Relaxed structures: amorphous Zn48Ga35Sn17 oxide

A learned potential made each cell by melting and quenching, and DFT then relaxed it at 0 K.

A cell of the glass, with its volume free (Ga14O55Sn7Zn20), relaxed in r2SCAN+rVV10:
96
Lattice="10.5742 0 0 0 10.5742 0 0 0 10.5742" pbc="T T T"
O 4.176 2.333 0.088
O 3.999 4.926 0.085
O 8.564 8.331 0.173
O 6.947 1.574 0.416
O 3.725 8.044 0.45
O 0.074 10.365 0.395
Zn 8.501 6.441 0.534
O 6.341 6.779 0.484
Ga 5.843 3.107 0.589
Zn 1.662 9.135 0.62
Ga 3.795 0.686 0.787
O 5.404 10.226 0.85
Zn 3.125 6.251 1.148
O 10.11 2.923 1.422
Sn 5.399 8.263 1.529
Ga 10.113 1.1 1.605
O 1.41 5.838 1.9
Zn 8.804 9.112 1.91
Ga 6.778 0.487 2.031
O 5.866 3.839 2.214
O 8.576 0.398 2.298
O 8.363 5.622 2.283
Zn 6.396 5.623 2.361
O 1.936 8.634 2.429
O 3.217 0.47 2.488
O 4.67 6.697 2.606
O 6.805 9.054 2.691
Zn 9.262 3.946 2.845
Zn 2.007 4.408 3.036
O 9.775 8.013 3.017
O 0.509 0.806 3.231
O 5.842 1.294 3.33
Sn 0.946 7.213 3.447
Ga 1.865 10.089 3.539
O 2.915 2.99 3.937
Zn 6.172 3.146 4.003
Zn 8.582 6.77 3.95
Ga 4.26 0.751 4.153
O 0.31 3.87 4.189
O 8.067 3.553 4.29
Zn 4.174 6.063 4.342
O 2.18 5.917 4.42
O 4.446 9.428 4.517
Sn 1.232 2.102 4.603
Zn 6.298 8.749 4.644
O 6.876 6.915 4.723
O 2.508 0.558 5.015
O 10.229 6.567 5.04
O 1.503 8.654 5.023
O 5.166 4.555 5.072
O 5.004 1.731 5.674
Ga 0.787 5.222 5.698
Zn 3.858 3.322 5.833
Ga 3.269 8.711 5.765
Ga 8.681 3.496 5.979
O 4.066 7.023 6.057
Zn 6.298 5.774 6.161
O 6.887 9.698 6.229
O 8.148 1.695 6.433
O 0.371 1.913 6.396
Ga 6.386 0.846 6.52
O 2.233 4.212 6.521
Zn 0.172 7.984 6.515
O 10.082 4.403 6.884
O 7.44 4.376 7.038
O 1.353 6.524 7.242
Ga 3.146 5.877 7.25
O 3.188 9.529 7.42
Sn 9.548 1.013 7.659
Zn 7.227 8.477 7.709
Ga 0.965 3.274 7.797
O 9.208 7.84 7.809
O 0.291 10.09 7.89
Zn 8.577 5.749 8.05
O 6.639 6.611 8.025
Zn 2.09 0.417 8.134
Zn 6.238 3.318 8.098
O 4.398 4.439 8.069
O 6.002 1.44 8.244
O 2.483 2.234 8.326
O 3.832 6.892 8.72
O 10.133 2.44 8.866
O 8.362 10.456 8.881
O 5.876 9.279 9.021
Sn 3.939 8.828 9.119
Zn 0.789 6.2 9.184
O 1.472 4.373 9.374
Sn 9.862 9.053 9.441
Ga 3.233 3.561 9.487
Sn 5.424 5.815 9.474
Ga 6.636 0.344 9.6
O 9.511 5.509 9.74
O 6.577 4.178 9.833
O 0.963 7.988 9.806
O 2.87 10.34 10.011
Zn 10.166 3.768 10.304

A cell of the glass, with its volume free (Ga16O59Sn7Zn21), relaxed in r2SCAN+rVV10:
103
Lattice="10.8617 0 0 0 10.8617 0 0 0 10.8617" pbc="T T T"
O 7.537 7.632 0.14
O 5.199 1.697 0.161
Zn 1.725 7.711 0.331
Sn 6.006 3.436 0.593
Zn 5.862 6.738 0.614
O 6.859 10.45 0.717
O 9.496 0.676 0.815
Zn 3.311 2.141 0.776
O 4.091 4.091 0.915
O 7.885 2.772 1.024
Ga 10.519 10.064 1.046
O 1.64 5.745 1.082
Zn 4.392 9.446 1.103
O 9.688 5.409 1.387
Ga 0.349 4.409 1.487
O 6.384 5.164 1.592
Ga 7.433 8.912 1.61
O 2.837 8.225 1.781
O 9.352 8.82 1.814
Sn 7.732 0.937 1.947
O 5.736 8.123 2.037
Zn 8.083 5.278 2.384
O 0.824 10.664 2.402
O 3.796 10.464 2.613
O 3.233 2.325 2.72
O 0.517 3.068 2.818
O 6.091 1.926 2.859
Zn 3.998 4.101 2.882
Zn 1.903 6.501 2.923
Ga 2.201 9.5 3.047
O 7.377 10.141 3.181
Ga 0.112 1.29 3.254
Ga 4.396 1.099 3.444
O 9.133 1.218 3.514
Zn 5.188 7.152 3.518
Ga 9.877 8.262 3.507
O 3.636 5.932 3.625
O 0.841 7.996 3.552
O 8.777 6.79 3.661
O 8.021 4.236 4.061
O 0.656 5.355 4.075
Ga 6.671 3.004 4.305
O 5.166 3.989 4.512
Ga 1.072 3.504 4.706
Sn 9.618 5.339 4.767
O 0.937 1.441 4.942
O 2.409 9.381 4.908
O 9.844 9.452 4.892
Sn 8.315 10.68 4.888
O 4.474 0.667 5.242
O 5.683 6.855 5.346
O 7.209 1.581 5.381
Zn 1.305 7.907 5.541
O 10.271 3.658 5.602
Sn 3.887 5.223 5.574
O 2.574 3.751 5.681
O 6.916 9.787 6.051
Ga 3.465 10.243 6.077
Zn 8.798 2.648 6.181
Zn 6.931 5.593 6.432
O 8.825 6.15 6.401
O 2.762 6.669 6.382
O 9.331 0.779 6.532
Ga 5.979 8.289 6.544
Zn 5.952 0.581 6.564
Sn 0.567 0.737 6.797
O 7.382 3.702 7.021
O 5.036 4.884 7.19
O 0.384 7.597 7.209
O 4.443 9.095 7.195
O 2.348 0.055 7.395
O 0.318 2.321 7.887
Zn 5.322 3.128 7.855
O 6.632 7.245 7.948
Ga 9.81 6.239 7.953
Ga 1.879 6.277 7.95
O 5.183 1.297 8.153
O 0.433 5.132 8.171
O 10.6 10.401 8.306
Ga 8.9 0.368 8.37
Ga 7.926 3.746 8.777
Zn 5.442 5.884 8.798
Ga 0.313 8.702 8.837
O 7.47 10.237 8.818
Zn 3.434 0.654 8.994
O 2.812 4.849 8.962
Zn 3.875 8.485 9.007
O 8.555 2.043 9.125
Sn 1.33 3.468 9.073
O 8.795 5.233 9.24
O 2.04 7.713 9.198
O 9.623 7.665 9.218
Zn 7.716 8.373 9.175
O 6.212 4.105 9.539
Zn 6.024 0.268 9.896
O 2.496 2.033 9.91
O 4.494 6.861 10.142
O 4.27 10.023 10.089
O 0.603 9.188 10.668
Zn 9.532 2.383 10.788
O 0.241 3.434 10.765
Zn 3.219 5.449 10.769
Zn 9.12 6.451 10.778

A cell of the glass, with its volume free (Ga14O57Sn8Zn20), relaxed in r2SCAN+rVV10:
99
Lattice="10.5406 0 0 0 10.5406 0 0 0 10.5406" pbc="T T T"
Sn 1.991 7.373 0.001
O 8.157 2.582 0.132
Zn 6.888 6.959 0.108
O 4.067 0.234 0.189
O 0.222 2.974 0.208
O 1.231 0.467 0.377
Zn 10.221 9.705 0.378
Zn 7.438 0.843 0.466
O 5.125 2.614 0.488
Zn 5.068 4.515 0.722
Zn 9.619 6.687 0.657
Ga 5.087 9.124 0.776
O 2.01 5.595 1.06
O 0.506 8.098 1.149
O 3.414 8.32 1.111
Ga 9.352 3.06 1.515
O 6.136 10.481 1.648
O 9.648 4.893 1.656
Ga 4.725 1.325 1.768
O 6.051 7.683 1.824
Ga 1.471 1.05 2.067
O 4.224 4.925 2.337
O 9.296 9.846 2.27
O 8.812 7.298 2.377
O 3.074 1.851 2.557
O 0.179 2.118 2.835
O 8.168 2.35 2.799
O 6.984 4.93 2.799
Zn 7.528 8.76 2.795
Ga 2.467 5.734 2.882
Ga 10.455 8.448 2.908
Zn 3.123 8.852 2.949
Ga 8.661 5.615 3.05
O 1.478 9.911 3.09
Sn 5.498 6.2 3.29
Zn 9.083 0.831 3.459
O 5.345 1.797 3.581
O 1.065 6.906 3.614
O 3.668 6.985 3.79
Zn 6.816 3.209 3.859
O 2.094 4.268 3.963
Zn 0.362 3.451 4.213
O 4.458 9.52 4.179
Sn 3.648 3.031 4.258
O 7.507 10.035 4.391
Ga 5.783 0.169 4.481
O 6.717 7.177 4.519
O 9.574 5.036 4.591
O 9.635 8.091 4.641
O 5.196 4.251 4.739
Zn 1.502 0.215 4.849
O 10.116 0.314 5.107
O 2.652 1.734 5.548
Sn 0.285 6.708 5.483
Zn 3.709 8.061 5.462
O 7.669 2.758 5.647
Sn 8.84 9.414 5.902
O 2.414 9.543 6.007
O 5.556 0.773 6.23
O 0.182 3.207 6.185
Ga 6.668 6.999 6.331
Sn 8.819 4.243 6.464
O 3.334 4.084 6.625
O 1.993 6.988 6.586
Zn 10.022 1.426 6.698
Zn 5.307 4.288 6.725
Zn 3.802 0.252 6.79
O 7.063 5.276 6.849
O 4.896 7.28 6.85
O 9.881 5.842 7.038
O 7.638 8.334 7.135
O 10.359 8.506 7.076
O 8.465 0.345 7.216
Sn 7.005 1.695 7.32
Sn 2.008 2.743 7.401
Ga 1.643 8.716 7.478
Zn 2.724 5.584 7.76
O 0.775 1.287 8.118
O 8.577 3.04 8.11
O 5.742 3.044 8.21
O 3.535 9.46 8.264
Zn 9.62 7.19 8.408
O 3.313 1.476 8.475
Ga 4.566 7.966 8.533
O 1.931 4.142 8.829
Zn 7.647 9.409 8.929
O 6.416 0.656 9.026
O 3.384 6.719 9.215
O 1.364 8.95 9.318
Ga 4.913 1.697 9.428
Zn 9.839 1.78 9.476
Zn 7.289 3.826 9.491
Ga 2.494 0.033 9.617
O 0.397 6.242 9.701
O 5.87 8.478 9.718
O 8.901 0.046 9.927
O 8.509 7.682 9.87
O 6.271 5.29 10.076
Ga 0.989 4.549 10.363

A cell of the glass, with its volume free (Ga16O59Sn7Zn21), relaxed in r2SCAN+rVV10:
103
Lattice="10.7068 0 0 0 10.7068 0 0 0 10.7068" pbc="T T T"
O 7.911 2.172 0.083
O 1.76 6.094 0.076
O 10.282 8.189 0.074
O 6.525 4.678 0.152
Sn 6.433 0.996 0.772
O 4.852 7.37 0.758
O 7.6 8.122 0.84
O 2.458 8.768 0.771
O 9.032 5.76 0.858
Zn 8.191 3.868 1
Sn 9.084 9.539 1.162
O 5.216 10.032 1.242
Zn 3.968 3.374 1.274
Zn 0.232 5.632 1.283
Ga 3.407 10.276 1.25
O 0.04 3.681 1.443
Zn 5.71 5.706 1.442
Sn 2.909 7.006 1.634
O 0.248 10.134 1.701
O 7.91 0.176 1.996
O 5.426 2.275 2.012
O 3.918 5.272 2.08
Ga 8.289 6.713 2.293
O 2.612 3.02 2.702
O 1.282 6.471 2.696
Zn 5.626 8.439 2.75
O 2.786 0.156 2.838
O 8.016 3.237 2.846
Ga 0.818 3.073 2.961
O 6.561 6.6 2.981
O 9.198 8.317 2.965
O 3.756 8.064 3.249
Ga 0.992 10.678 3.279
O 0.004 1.497 3.539
Zn 8.744 1.198 3.738
Ga 6.352 2.882 3.683
Zn 3.423 4.53 3.805
O 9.07 5.915 3.829
Zn 3.5 1.625 3.878
Zn 0.008 7.176 3.901
Zn 9.028 4.089 4.322
O 6.546 9.205 4.269
O 6.932 1.293 4.443
O 4.621 3.105 4.501
Ga 8.311 8.89 4.54
O 0.629 4.021 4.553
O 1.287 9.335 4.554
Ga 3.171 9.088 4.66
Zn 7.059 6.018 4.871
O 9.253 10.328 5.095
O 4.211 10.582 5.119
O 6.888 4.112 5.204
O 2.093 1.492 5.3
Ga 6.048 0 5.361
O 3.08 5.427 5.461
O 9.254 2.61 5.556
O 0.363 6.807 5.78
Ga 1.287 5.235 5.879
O 8.236 7.538 5.97
Sn 0.474 2.34 6.057
O 5.76 6.934 6.084
Zn 0.439 9.893 6.18
Zn 5.242 3.542 6.316
O 3.177 8.268 6.388
Zn 3.566 1.173 6.576
Zn 7.737 2.832 6.735
O 5.659 1.649 6.813
Sn 4.057 6.46 6.932
Ga 9.816 7.337 7.006
O 6.677 9.879 6.997
Zn 8.909 10.624 7.104
O 0.128 0.788 7.226
O 0.696 4.039 7.154
Ga 6.777 8.023 7.18
O 9.985 9.038 7.525
O 4.871 4.764 7.812
O 2.91 2.425 7.885
O 7.985 4.39 7.889
O 2.411 5.967 8.02
O 8 1.308 8.093
Ga 3.353 9.071 8.07
O 4.018 0.015 8.241
Zn 9.828 4.369 8.294
Ga 6.142 0.629 8.36
Zn 3.002 4.189 8.583
O 10.247 6.355 8.586
O 4.748 7.933 8.562
O 7.281 7.395 8.886
O 1.713 8.679 8.87
Zn 6.52 4.771 9.003
Ga 1.284 6.86 9.196
Ga 3.465 1.552 9.413
O 10.362 2.917 9.435
Ga 9.134 1.586 9.566
O 5.291 1.646 9.845
O 6.763 10.21 9.824
Zn 8.884 7.007 9.993
Sn 6.015 8.398 10.219
O 9.827 10.68 10.156
O 2.945 3.236 10.361
Sn 0.911 9.727 10.45
O 2.394 0.491 10.587
Zn 1.075 3.112 10.642

A cell of the glass, with its volume free (Ga14O55Sn7Zn20), relaxed in r2SCAN+rVV10:
96
Lattice="10.5674 0 0 0 10.5674 0 0 0 10.5674" pbc="T T T"
O 4.793 6.754 0.05
O 5.549 4.333 0.209
O 7.752 2.908 0.492
O 0.594 3.447 0.615
Zn 0.862 7.284 0.57
O 8.059 0.277 0.67
O 8.07 7.72 0.837
O 5.417 9.345 0.777
Ga 1.885 10.327 0.858
Ga 3.791 2.484 1.078
Zn 9.225 9.411 1.181
O 5.399 1.552 1.358
Ga 4.21 5.602 1.444
Zn 6.179 7.679 1.386
Ga 6.945 4.417 1.481
O 2.616 1.204 1.677
O 0.432 9.923 1.862
O 3.423 4.025 1.964
O 8.737 4.811 2.049
Sn 7.487 1.649 2.06
Ga 10.192 3.63 2.105
Ga 5.15 10.449 2.172
O 5.899 5.849 2.372
Zn 8.895 6.796 2.423
O 0.21 7.265 2.383
O 3.116 6.65 2.596
O 9.257 2.179 3.002
O 6.708 3.28 3.069
O 3.695 9.932 3.176
O 6.624 0.322 3.322
O 5.885 8.267 3.434
Ga 0.343 9.007 3.49
O 8.972 9.008 3.495
Zn 2.492 0.88 3.608
O 0.64 4.237 3.6
Zn 1.327 6.252 3.625
Zn 2.704 3.819 3.737
Sn 3.677 8.091 3.856
Zn 8.164 4.252 4.016
O 7.969 6.217 4.035
O 3.619 2.23 4.301
O 0.858 0.144 4.399
Ga 6.148 6.483 4.378
Zn 5.404 2.703 4.485
O 1.768 8.196 4.471
Zn 9.757 1.211 4.608
Sn 7.239 9.408 4.596
O 4.514 7.076 5.297
O 2.452 4.782 5.406
O 5.829 4.855 5.435
O 0.155 6.333 5.352
O 8.497 0.081 5.718
O 6.749 2.359 5.809
Sn 0.481 4.314 5.787
Zn 8.759 6.579 5.808
O 0.274 2.335 5.875
O 8.788 4.452 5.946
O 7.19 7.783 5.852
Zn 1.533 0.435 6.143
O 5.952 10.165 6.115
Zn 4.03 5.439 6.295
Ga 7.056 3.99 6.611
Ga 7.071 0.937 6.92
Ga 0.719 7.008 7.018
Zn 9.049 9.515 7.243
O 2.937 0.866 7.311
O 9.564 7.589 7.446
Zn 4.509 10.406 7.414
Zn 6.268 8.05 7.513
O 0.204 10.373 7.49
O 0.753 5.254 7.63
Zn 10.278 1.794 7.688
O 1.901 8.083 7.926
O 8.453 1.697 8.005
O 4.197 5.924 8.149
O 6.314 3.946 8.25
O 1.035 2.916 8.521
O 4.728 8.774 8.478
O 5.951 0.878 8.551
O 7.056 6.537 8.658
O 7.72 9.135 8.656
Ga 2.411 1.745 8.852
Ga 0.971 9.428 8.932
Ga 5.677 5.439 9.225
Sn 3.402 7.436 9.289
Sn 8.692 7.41 9.424
Zn 5.655 2.589 9.452
Sn 0.766 4.63 9.599
O 1.447 0.456 9.77
Zn 8.252 1.535 9.812
O 3.713 2.553 9.802
Zn 6.249 9.89 9.752
O 10.224 8.664 10.014
O 9.895 5.933 10.075
O 2.127 6.004 10.212
O 2.316 8.697 10.537

A cell of the glass, with its volume free (Ga16O59Sn7Zn21), relaxed in r2SCAN+rVV10:
103
Lattice="10.8416 0 0 0 10.8416 0 0 0 10.8416" pbc="T T T"
O 6.731 1.609 0.273
O 1.761 4.519 0.375
Zn 5.673 7.105 0.403
Zn 2.433 8.012 0.555
Ga 6.475 10.486 0.591
Ga 5.863 3.251 0.676
O 6.936 8.569 0.834
O 9.637 4.946 1.008
O 5.777 5.101 1.045
O 2.336 9.903 1.034
O 1.621 1.598 1.062
Sn 0.268 3.221 1.079
O 8.353 10.545 1.163
Ga 10.294 6.663 1.253
Zn 7.997 1.723 1.74
O 1.161 7.148 1.882
O 9.861 1.943 2.052
O 5.272 10.703 2.094
Zn 2.04 5.415 2.209
O 4.745 7.464 2.31
Ga 8.273 8.954 2.292
Sn 2.55 0.344 2.53
O 6.352 2.834 2.529
O 9.055 7.249 2.52
Ga 5.184 5.702 2.672
O 0.839 3.991 2.839
O 3.64 4.847 3.062
O 9.942 9.595 3.085
Ga 5.4 1.418 3.318
O 3.557 1.878 3.291
Zn 8.213 5.838 3.333
Sn 5.109 9.067 3.457
Zn 0.358 8.154 3.604
Sn 9.943 0.686 3.66
O 7.118 9.049 3.731
O 7.951 1.142 3.834
O 3.2 9.653 3.783
O 1.093 0.438 3.868
O 8.89 4.323 4.118
O 6.42 5.645 4.055
O 0.429 6.296 4.429
Zn 7.417 3.099 4.493
Ga 3.738 3.678 4.457
Sn 10.835 4.275 4.621
O 5.418 0.105 4.784
O 5.316 2.679 4.945
O 10.457 2.234 5.005
Zn 7.399 10.467 5.082
Zn 1.613 1.769 5.153
O 5.104 7.99 5.231
O 2.05 3.626 5.318
O 0.859 8.72 5.528
Zn 2.53 9.692 5.693
O 9.333 10.779 5.792
O 4.267 4.884 5.88
Sn 5.716 6.165 5.891
Ga 4.782 1.298 6.121
Ga 0.712 6.865 6.17
O 2.951 0.873 6.268
O 7.994 2.824 6.397
O 10.662 4.835 6.548
Ga 9.442 1.677 6.554
Zn 10.017 9.232 6.577
Ga 5.175 8.893 6.896
O 6.658 9.926 6.878
O 7.123 5.414 7.049
Zn 2.78 4.602 7.062
Zn 8.979 5.669 7.155
O 2.179 6.44 7.162
O 10.035 7.454 7.191
O 3.432 9.095 7.367
O 0.041 1.92 7.689
O 5.294 7.2 7.721
O 5.451 1.822 7.757
Zn 1.974 1.538 7.901
Ga 7.095 2.665 8.006
O 8.263 1.197 8.348
Zn 0.17 3.903 8.368
O 2.1 3.464 8.488
Ga 7.291 10.463 8.516
Sn 3.316 7.342 8.608
O 9.844 5.409 8.946
Zn 6.017 5.477 8.867
O 4.025 5.329 9.012
O 8.648 9.358 8.981
Zn 10.74 7.201 9.076
O 2.904 0.607 9.242
Zn 9.898 1.362 9.389
Zn 4.705 1.178 9.525
O 7.13 3.775 9.48
O 1.618 7.717 9.604
O 5.853 10.401 9.668
O 0.144 10.751 9.866
Ga 3.081 4.047 10.004
Zn 7.988 7.924 10
O 7.348 6.211 10.087
O 10.045 3.069 10.188
Ga 8.658 4.741 10.209
O 4.114 7.785 10.402
Ga 1.766 0.257 10.575
O 4.33 2.823 10.579
O 9.884 7.84 10.762
Zn 9.661 9.795 10.75
